Relaxed crystal structures

HgRh2S4 (Fd-3m), relaxed in r2SCAN:
{"group": "Fd-3m", "origin": 2, "cell": {"a": 10.212}, "sites": [["Hg", "8a", 0.125, 0.125, 0.125], ["Rh", "16d", 0.5, 0.5, 0.5], ["S", "32e", 0.2683, 0.2683, 0.2683]]}

HgIn2S4 (Fd-3m), relaxed in r2SCAN:
{"group": "Fd-3m", "origin": 2, "cell": {"a": 10.942}, "sites": [["Hg", "8a", 0.125, 0.125, 0.125], ["In", "16d", 0.5, 0.5, 0.5], ["S", "32e", 0.2601, 0.2601, 0.2601]]}

HgAl2S4 (Fd-3m), relaxed in r2SCAN:
{"group": "Fd-3m", "origin": 2, "cell": {"a": 10.318}, "sites": [["Hg", "8a", 0.125, 0.125, 0.125], ["Al", "16d", 0.5, 0.5, 0.5], ["S", "32e", 0.265, 0.265, 0.265]]}

CdIn2S4 (Fd-3m), relaxed in r2SCAN:
{"group": "Fd-3m", "origin": 2, "cell": {"a": 10.918}, "sites": [["Cd", "8a", 0.125, 0.125, 0.125], ["In", "16d", 0.5, 0.5, 0.5], ["S", "32e", 0.2595, 0.2595, 0.2595]]}

CdSc2S4 (Fd-3m), relaxed in r2SCAN:
{"group": "Fd-3m", "origin": 2, "cell": {"a": 10.775}, "sites": [["Cd", "8a", 0.125, 0.125, 0.125], ["Sc", "16d", 0.5, 0.5, 0.5], ["S", "32e", 0.2603, 0.2603, 0.2603]]}

HgIr2S4 (Fd-3m), relaxed in r2SCAN:
{"group": "Fd-3m", "origin": 2, "cell": {"a": 10.242}, "sites": [["Hg", "8a", 0.125, 0.125, 0.125], ["Ir", "16d", 0.5, 0.5, 0.5], ["S", "32e", 0.2691, 0.2691, 0.2691]]}

Bi2CdS4 (Fd-3m), relaxed in r2SCAN:
{"group": "Fd-3m", "origin": 2, "cell": {"a": 11.476}, "sites": [["Cd", "8a", 0.125, 0.125, 0.125], ["Bi", "16d", 0.5, 0.5, 0.5], ["S", "32e", 0.2542, 0.2542, 0.2542]]}

CdAl2Se4 (Fd-3m), relaxed in r2SCAN:
{"group": "Fd-3m", "origin": 2, "cell": {"a": 10.866}, "sites": [["Cd", "8a", 0.125, 0.125, 0.125], ["Al", "16d", 0.5, 0.5, 0.5], ["Se", "32e", 0.2636, 0.2636, 0.2636]]}

MgIn2Se4 (Fd-3m), relaxed in r2SCAN:
{"group": "Fd-3m", "origin": 2, "cell": {"a": 11.338}, "sites": [["Mg", "8a", 0.125, 0.125, 0.125], ["In", "16d", 0.5, 0.5, 0.5], ["Se", "32e", 0.2572, 0.2572, 0.2572]]}
